Relaxed structures: amorphous Si50.5Al40.5Ti9 oxide

A learned potential made each cell by melting and quenching, and set its density. DFT then relaxed only the atoms.

A cell of the glass (Al12O52Si15Ti2), relaxed in r2SCAN:
81
Lattice="10.4028 0 0 0 10.4028 0 0 0 10.4028" pbc="T T T"
O 2.144 2.297 0.135
Al 4.547 7.457 0.337
O 0.639 8.105 0.258
O 8.423 1.947 0.417
Si 6.871 1.497 0.468
O 6.189 8.005 0.83
O 10.327 3.701 0.995
O 8.663 6.805 1.04
O 3.319 7.906 1.395
Si 9.017 2.947 1.595
Si 2.442 1.961 1.763
O 3.99 1.537 1.857
O 6.495 1.064 2.008
Al 7.485 7.634 2.016
O 7.844 3.959 2.059
O 1.602 0.704 2.335
O 8.184 9.167 2.431
O 2.161 3.327 2.586
O 9.316 1.85 2.783
Si 5.179 1.266 2.955
Al 2.886 7.428 2.966
O 6.995 6.421 3.217
Ti 8.798 0.172 3.355
O 2.232 5.857 3.35
Al 7.161 4.584 3.518
O 5.44 2.684 3.716
Si 1.875 4.378 3.799
Si 1.506 10.357 3.791
O 4.824 0.043 3.946
O 2.425 8.983 3.877
O 4.335 7.466 3.983
O 10.375 9.95 4.038
O 0.401 4.317 4.434
Al 5.823 6.771 4.497
O 7.648 0.213 4.771
O 8.183 3.997 4.751
O 5.672 5.013 4.779
Al 4.107 9.061 4.778
O 2.122 0.913 4.929
Al 4.724 3.555 5.014
O 2.888 3.726 5.03
O 6.284 8.272 5.299
Si 9.595 3.866 5.438
Si 7.055 9.583 5.844
Al 2.578 2.148 5.997
O 10 2.416 6.016
O 4.396 2.198 6.226
O 3.792 8.737 6.501
O 8.291 9.017 6.738
O 9.498 4.857 6.761
O 5.976 10.38 6.774
Si 5.289 1.311 7.357
O 1.791 1.903 7.586
Al 10.374 1.882 7.597
O 6.522 2.28 7.747
O 3.922 6.277 7.656
Si 3.867 7.895 7.851
Si 9.111 9.406 8.051
O 9.456 0.542 8.159
Si 9.22 4.57 8.315
O 0.078 8.544 8.267
O 4.892 4.098 8.401
O 4.218 1.01 8.505
O 10.189 3.27 8.736
O 7.652 4.381 8.709
O 2.563 7.994 8.808
Si 6.307 3.458 8.85
Si 3.799 5.2 8.927
O 5.036 8.297 9.012
Al 2.624 1.275 9.074
O 2.315 4.606 9.206
O 9.88 5.75 9.185
O 8.214 8.629 9.265
Si 1.319 8.813 9.361
O 1.677 10.334 9.524
Al 6.521 8.981 9.779
O 6.56 0.256 9.919
Al 1.031 3.739 10.053
Ti 9.526 7.305 10.061
O 4.434 5.833 10.249
O 6.07 2.81 10.312

A cell of the glass (Al12O52Si14Ti3), relaxed in r2SCAN:
81
Lattice="10.3768 0 0 0 10.3768 0 0 0 10.3768" pbc="T T T"
O 6.6 8.614 0.034
O 6.408 4.788 0.095
O 3.937 3.88 0.189
O 9.827 1.973 0.352
Si 0.097 3.315 0.97
O 8.859 9.974 1.094
Si 7.242 9.482 1.242
O 9.167 4.297 1.325
O 3.146 6.732 1.308
O 6.372 0.396 1.506
Al 7.299 4.379 1.546
Ti 3.111 3.217 1.715
O 4.165 1.757 1.779
O 1.282 2.86 1.984
O 9.927 7.51 2.044
Si 5.71 1.634 2.303
O 6.609 2.959 2.271
Al 9.436 5.909 2.302
O 7.643 5.824 2.606
O 7.579 8.667 2.604
Si 3.635 7.356 2.696
Al 9.621 9.052 2.709
O 3.256 8.961 2.765
O 0.761 10.044 2.762
O 5.181 7.172 2.96
O 3.633 3.997 3.233
O 0.121 5.19 3.379
Al 6.832 7.238 3.375
Si 2.146 9.854 3.497
O 5.542 1.105 3.856
O 2.805 6.742 4.005
O 2.853 0.822 4.129
O 9.502 9.285 4.605
Si 4.326 0.936 4.876
Al 3.254 3.768 4.888
Al 0.471 4.817 4.923
O 1.737 8.927 4.946
O 7.154 7.565 5.064
O 1.569 3.442 5.172
Si 2.241 7.363 5.361
O 4.31 2.489 5.691
O 0.885 6.462 5.798
Ti 0.139 9.765 5.914
O 4.413 10.105 5.874
O 6.667 3.897 5.973
O 9.706 4.014 6.008
O 3.457 5.021 6.072
O 0.055 1.12 6.195
Al 0.55 2.763 6.498
Si 7.032 7.112 6.572
O 3.227 7.609 6.646
Si 5.613 2.984 6.76
Al 8.168 4.255 6.837
O 5.727 6.203 6.766
O 8.39 6.162 6.865
Al 10.071 6.726 7.193
Al 3.662 9.353 7.218
O 6.182 1.61 7.274
Ti 4.164 5.771 7.473
O 10.356 8.474 7.494
O 2.016 9.93 7.53
O 6.921 8.124 7.846
O 1.352 3.317 7.921
O 5.008 3.952 8.087
O 8.21 3.271 8.219
O 0.159 5.686 8.415
Si 1.128 9.135 8.631
O 4.733 9.446 8.567
Al 7.258 1.879 8.651
Si 1.286 4.631 8.83
O 2.704 5.516 8.844
Si 5.777 8.329 9.023
O 8.238 0.539 9.149
O 4.746 7.009 9.174
O 1.966 8.053 9.409
O 0.346 10.136 9.599
Si 5.377 3.721 9.824
O 6.044 2.281 9.853
Al 3.116 6.881 9.982
Si 9.432 0.516 10.189
O 0.997 4.234 10.358

A cell of the glass (Al12O52Si15Ti2), relaxed in r2SCAN:
81
Lattice="10.4028 0 0 0 10.4028 0 0 0 10.4028" pbc="T T T"
O 5.328 10.197 0.322
Si 6.561 9.143 0.384
Al 1.678 9.36 0.352
O 3.47 1.675 0.71
O 8.812 1.682 0.73
O 6.085 7.696 0.817
O 0.921 2.412 0.865
Si 9.805 2.937 0.858
O 9.02 6.823 1.006
Si 4.125 0.324 1.331
Al 6.041 6.055 1.398
Al 8.981 0.173 1.509
O 0.156 9.612 1.468
O 3.001 9.584 1.485
O 7.4 9.723 1.728
O 4.411 5.653 1.96
O 9.68 3.673 2.298
Si 8.643 6.548 2.535
O 7.272 5.706 2.588
O 4.768 0.793 2.775
O 1.774 4.531 2.913
O 10.069 6.09 3.155
O 9.189 0.471 3.27
Si 0.18 4.568 3.298
Ti 3.516 4.938 3.289
Al 6.895 8.947 3.341
O 8.334 7.917 3.374
Ti 0.321 9.827 3.431
O 4.623 3.454 3.475
O 5.362 8.223 3.633
O 1.616 0.411 3.939
Si 5.075 1.944 3.893
O 6.587 1.724 4.377
O 3.141 6.775 4.361
Al 8.09 0.867 4.753
O 10.189 4.242 4.832
Si 4.251 7.995 4.765
O 10.401 8.653 4.848
O 7.522 9.562 4.912
O 3.917 1.764 5.159
Al 8.666 8.145 5.241
O 3.528 9.335 5.24
O 2.83 4.474 5.395
Al 2.488 0.324 5.494
O 8.523 6.424 5.584
O 9.301 1.252 5.844
Al 2.333 6.148 5.879
Si 3.082 2.974 6.007
Si 9.684 5.361 5.954
O 4.855 7.136 6.043
O 0.604 6.373 6.061
O 1.8 2.018 6.23
Al 0.65 8.419 6.57
O 1.235 10.107 6.691
Al 0.23 1.243 6.918
O 2.264 7.595 7.111
O 9.297 8.618 7.162
O 3.923 3.325 7.325
O 9.468 4.524 7.275
Si 5.531 7.094 7.505
O 6.796 8.081 7.47
O 5.961 5.582 7.848
Si 8.183 8.162 8.318
O 10.065 1.946 8.372
Al 9.021 3.291 8.384
O 2.814 5.535 8.448
O 7.267 3.374 8.559
Si 2.839 7.208 8.619
O 4.423 7.593 8.607
Si 3.438 4.025 8.711
O 8.699 6.747 8.803
Si 6.246 4.488 9.025
O 2.298 3.066 9.266
O 4.78 4.066 9.599
O 7.707 9.163 9.586
O 1.683 0.373 9.733
O 1.964 7.909 9.753
O 9.426 4.08 10.094
Al 8.642 5.722 10.168
Si 2.065 1.828 10.29
O 6.876 5.261 10.353

A cell of the glass (Al12O52Si14Ti3), relaxed in r2SCAN:
81
Lattice="10.3768 0 0 0 10.3768 0 0 0 10.3768" pbc="T T T"
Si 9.451 8.136 0.364
Al 1.707 9.865 0.562
O 0.919 1.082 0.834
Al 2.585 3.469 0.752
O 7.947 0.969 0.952
O 3.248 5.016 1.003
O 0.482 8.702 1.112
Si 4.178 0.811 1.185
O 8.94 4.799 1.298
Si 2.546 6.419 1.352
O 6.629 3.203 1.472
Al 7.114 4.857 1.538
O 3.156 9.962 1.513
O 3.269 2.133 1.596
O 0.969 3.514 1.74
O 0.986 6.074 1.814
O 8.711 8.05 1.853
Si 6.903 1.724 1.978
O 5.526 0.848 2.099
Si 10.344 4.815 2.062
O 3.342 7.32 2.4
Ti 1.233 1.816 2.675
O 6.259 5.51 2.976
Ti 9.89 8.702 3.081
O 10.066 1.495 3.538
O 7.521 1.75 3.51
O 9.95 4.734 3.639
Al 4.407 7.93 3.633
O 6.088 8.415 3.609
O 1.135 9.657 3.641
O 2.23 2.484 4.062
O 4.528 3.912 4.229
O 10.01 7.313 4.17
O 8.537 9.806 4.23
Si 5.431 5.247 4.329
Si 8.714 1.219 4.456
O 3.748 9.398 4.582
Si 7.057 9.004 4.747
Si 10.077 5.807 4.824
O 4.289 6.446 4.769
Si 2.106 9.291 4.889
Si 3.478 2.968 5.041
O 2.048 7.681 5.165
O 4.202 1.679 5.578
O 6.4 5.307 5.644
O 1.107 5.457 5.55
O 6.367 10.162 5.583
O 7.504 7.783 5.718
Al 4.701 0.093 5.823
O 8.841 1.791 5.956
O 8.957 5.663 5.952
Ti 2.606 6.272 6.071
O 2.993 3.886 6.326
Si 7.502 6.281 6.319
O 1.839 10.039 6.27
O 4.327 10.029 7.515
O 0.743 2.481 7.623
Al 9.327 2.548 7.57
O 2.754 7.747 7.672
Al 2.015 3.684 7.816
Al 2.625 9.562 7.755
O 7.328 6.337 7.943
O 2.084 5.459 8.06
O 8.862 4.033 8.386
O 7.016 0.533 8.807
O 4.494 6.047 8.769
Si 3.004 6.592 8.836
Al 5.487 10.067 8.961
O 9.46 1.399 9.066
O 1.753 10.251 9.145
Al 6.021 6.769 9.204
Al 0.915 1.56 9.329
Al 8.432 5.467 9.271
O 5.753 8.43 9.417
O 2.151 2.984 9.5
Si 8.261 0.491 9.794
O 9.471 6.816 9.844
O 8.906 9.378 9.882
O 4.552 0.731 10.014
O 2.467 7.188 10.25
O 6.931 5.698 10.332

A cell of the glass (Al12O54Si15Ti3), relaxed in r2SCAN:
84
Lattice="10.5184 0 0 0 10.5184 0 0 0 10.5184" pbc="T T T"
O 1.221 7.637 0
Si 4.857 7.46 0.31
O 6.577 3.298 0.646
O 8.126 1.006 0.733
Si 3.65 0.537 0.789
O 2.153 1.225 0.821
Si 4.963 3.196 0.762
O 6.283 7.964 0.833
O 2.123 5.25 1.007
O 4.752 1.627 1.15
Si 0.616 1.716 1.215
Si 9.051 10.257 1.175
O 8.803 5.651 1.538
O 3.835 7.114 1.533
O 10.383 0.43 1.808
O 3.768 9.878 1.885
O 4.607 4.123 2.081
O 0.521 2.936 2.222
O 8.3 9.348 2.222
Ti 3.334 5.605 2.38
Al 7.002 8.251 2.362
Si 8.403 5.488 3.091
O 7.361 4.274 3.23
O 2.794 2.156 3.437
O 5.568 8.571 3.386
Si 4.263 9.54 3.444
O 7.469 6.871 3.465
Al 1.554 3.33 3.585
O 1.97 5.045 3.588
Al 5.683 4.399 3.667
O 4.743 5.956 3.701
O 9.782 5.394 4.015
O 4.696 0.445 4.105
O 3.092 8.878 4.352
Si 3.925 1.795 4.507
Al 5.943 6.969 4.588
O 4.939 3.087 4.66
Ti 0.716 5.514 5.207
O 6.237 5.192 5.394
O 1.404 3.564 5.511
O 2.006 6.774 5.523
Si 2.29 8.412 5.722
O 0.798 9.007 5.833
O 5.957 8.08 5.888
O 3.197 1.647 5.96
O 8.458 8.739 6.339
O 10.097 6.395 6.438
Ti 5.569 3.923 6.467
Al 10.021 8.195 6.624
Si 2.382 2.849 6.707
O 6.678 2.54 6.769
Si 6.964 8.793 6.929
O 3.115 8.795 7.064
O 3.573 3.877 7.218
O 6.712 10.413 7.195
Si 7.321 1.315 7.675
O 10.168 4.126 7.699
O 8.927 1.464 7.833
O 1.579 2.128 7.944
O 5.632 5.067 7.922
Al 9.844 5.779 8.132
O 6.771 7.957 8.298
O 10.262 7.807 8.387
Al 9.953 2.675 8.582
Al 3.175 9.277 8.711
Al 6.58 6.335 8.793
Al 4.057 4.903 8.866
O 2.566 5.833 9
O 8.232 5.767 9.068
O 1.386 9.812 9.099
O 6.727 1.646 9.17
Al 1.797 1.082 9.377
O 3.521 0.373 9.618
Si 0.305 8.66 9.651
O 4.095 8.401 9.804
O 0.073 5.461 9.851
O 8.78 3.278 10.002
O 4.111 3.561 9.995
O 5.234 6.091 9.99
O 0.315 1.887 10.081
Si 1.567 6.039 10.242
Si 7.55 2.249 10.41
O 9.617 9.392 10.419
Al 8.984 5.004 10.5

A cell of the glass (Al12O52Si15Ti2), relaxed in r2SCAN:
81
Lattice="10.4028 0 0 0 10.4028 0 0 0 10.4028" pbc="T T T"
O 3 5.426 0.118
Si 6.234 0.574 0.177
O 3.994 2.841 0.229
O 7.303 9.788 0.43
Al 9.982 2.934 0.511
Si 2.016 6.723 0.479
Si 8.486 8.777 0.809
O 0 1.198 0.914
O 3.053 7.882 0.927
O 2.803 0.744 0.959
Al 2.405 9.415 1.196
O 5.618 6.454 1.332
Si 3.971 1.859 1.476
O 0.767 6.713 1.534
O 5.293 0.765 1.599
O 8.135 7.37 1.665
O 9.524 9.296 1.919
O 9.535 3.6 2.024
Al 0.084 0.248 2.433
Si 6.529 7.18 2.397
Al 9.874 7.205 2.641
O 6.076 8.696 2.599
O 1.604 4.099 2.733
O 1.594 9.628 2.776
O 3.856 2.564 2.892
Si 0.06 4.27 3.094
Al 5.498 10.108 3.329
O 9.816 5.68 3.616
O 6.821 6.424 3.748
O 0.124 1.226 3.834
Al 2.899 3.699 3.835
O 3.86 9.978 3.869
O 10.063 8.199 4.102
Si 2.465 9.266 4.214
O 2.586 7.66 4.321
O 6.647 0.349 4.417
O 10.363 3.641 4.667
O 3.105 5.121 4.796
Si 0.623 2.165 5.004
O 2.25 2.552 5.12
Al 6.898 6.135 5.444
Si 2.464 6.45 5.438
O 1.692 9.786 5.546
Al 9.847 5.308 5.585
O 6.944 4.419 5.681
Si 7.495 0.478 5.77
Ti 9.693 8.209 5.782
O 8.124 1.972 5.865
O 0.863 6.343 5.856
O 8.636 6.721 5.871
O 8.708 9.747 5.88
O 5.855 7.092 6.407
O 0.541 1.599 6.517
Si 7.847 3.44 6.588
O 9.237 4.237 6.821
O 3.236 6.868 6.788
O 6.579 0.17 7.085
O 4.175 1.26 7.123
Ti 2.647 2.202 7.113
Al 1.054 10.382 7.055
Si 4.645 7.413 7.397
O 4.415 9.051 7.453
Si 5.119 0.061 7.739
O 0.285 8.959 7.741
O 7.079 3.038 7.958
O 2.858 3.6 8.102
O 1.876 0.887 8.392
O 4.861 6.856 8.882
Si 0.402 8.469 9.305
O 5.24 0.198 9.372
Si 7.254 3.368 9.532
O 1.261 7.119 9.456
O 8.822 3.555 9.828
Al 2.744 3.793 9.868
O 6.213 4.518 9.916
O 9.283 8.369 9.862
Al 1.421 1.102 10.143
O 1.241 2.938 10.179
Al 5.147 5.837 10.222
O 1.211 9.601 10.221
O 6.925 1.978 10.379
